Relaxed structures: In0.125Ga0.875As0.6875Sb0.3125/AlAs on GaAs(001)

Each layer is strained to the substrate's lattice, and an alloy is one quasirandom cell.

A superlattice of the two layers (Al24As42Ga21In3Sb6), relaxed in r2SCAN:
96
Lattice="7.9917 0 0 0 7.9917 0 0 0 35.1222" pbc="T T T"
Ga 4.005 4.023 0.792
Ga 7.991 4.004 0.809
In 0.013 7.985 0.835
Ga 3.994 7.953 0.817
As 2.015 4.03 2.224
As 5.986 4.016 2.243
As 5.896 7.957 2.333
As 2.107 7.955 2.36
Ga 2.095 2.042 3.636
Ga 5.918 2.009 3.65
Ga 2.02 5.944 3.782
Ga 5.976 5.966 3.761
As 3.999 2.038 5.131
Sb 0.021 2.006 5.173
As 7.983 5.948 5.207
As 4.01 5.957 5.229
Ga 3.979 0.047 6.546
Ga 4.054 3.949 6.649
Ga 0.046 7.891 6.667
Ga 7.931 4.053 6.769
Sb 5.971 0.094 8.178
As 5.948 3.893 8.17
Sb 2.051 0.012 8.298
Sb 2.048 3.995 8.289
Ga 5.972 2.091 9.847
In 5.868 5.897 9.775
Ga 2.152 5.99 9.903
Ga 2.004 2.02 9.962
As 7.956 2.115 11.315
As 4.013 2.017 11.391
Sb 0.065 5.916 11.384
As 3.954 5.986 11.497
Ga 3.998 0.014 12.866
Ga 3.979 3.987 12.886
In 7.97 0.123 12.97
Ga 0.006 3.909 12.98
As 2.117 0.018 14.426
As 5.854 0.003 14.443
As 2.029 3.966 14.377
As 5.953 3.987 14.354
Ga 2.123 2.005 15.823
Ga 5.859 2.017 15.805
Ga 2.016 5.979 15.823
Ga 5.962 5.971 15.837
Sb 7.983 1.995 17.278
As 3.986 5.975 17.301
As 7.988 5.992 17.255
As 3.996 2.017 17.364
Al 3.993 7.974 18.735
Al 3.99 4.016 18.768
Al 7.988 4.099 18.803
Al 7.985 7.885 18.803
As 2.003 4.021 20.21
As 5.979 4.022 20.21
As 2.011 7.968 20.197
As 5.972 7.965 20.2
Al 1.991 1.996 21.607
Al 5.993 1.996 21.607
Al 2.012 5.997 21.654
Al 5.972 5.996 21.656
As 3.992 1.999 23.039
As 7.988 1.998 23.039
As 3.992 5.995 23.092
As 7.989 5.997 23.056
Al 3.993 0.013 24.489
Al 7.989 0.005 24.475
Al 3.993 3.985 24.49
Al 7.989 3.994 24.476
As 1.99 0.006 25.906
As 5.997 0.006 25.905
As 1.991 3.993 25.91
As 5.996 3.993 25.91
Al 1.991 1.997 27.337
Al 5.998 1.996 27.337
Al 1.992 5.998 27.332
Al 5.997 5.999 27.331
As 3.995 1.99 28.752
As 7.991 1.996 28.768
As 3.995 6.005 28.75
As 7.99 5.996 28.769
Al 0.001 0.004 30.2
Al 3.996 0.002 30.195
Al -0.001 3.992 30.194
Al 3.997 3.997 30.156
As 2 0.005 31.63
As 5.993 0.006 31.628
As 2.019 3.989 31.593
As 5.973 3.989 31.596
Al 2.01 5.975 33.026
Al 5.985 5.979 33.026
Al 2.021 2.014 33.05
Al 5.974 2.011 33.053
As 0.003 2.087 34.425
As 0.002 5.906 34.407
As 3.996 1.987 34.521
As 3.999 5.995 34.462
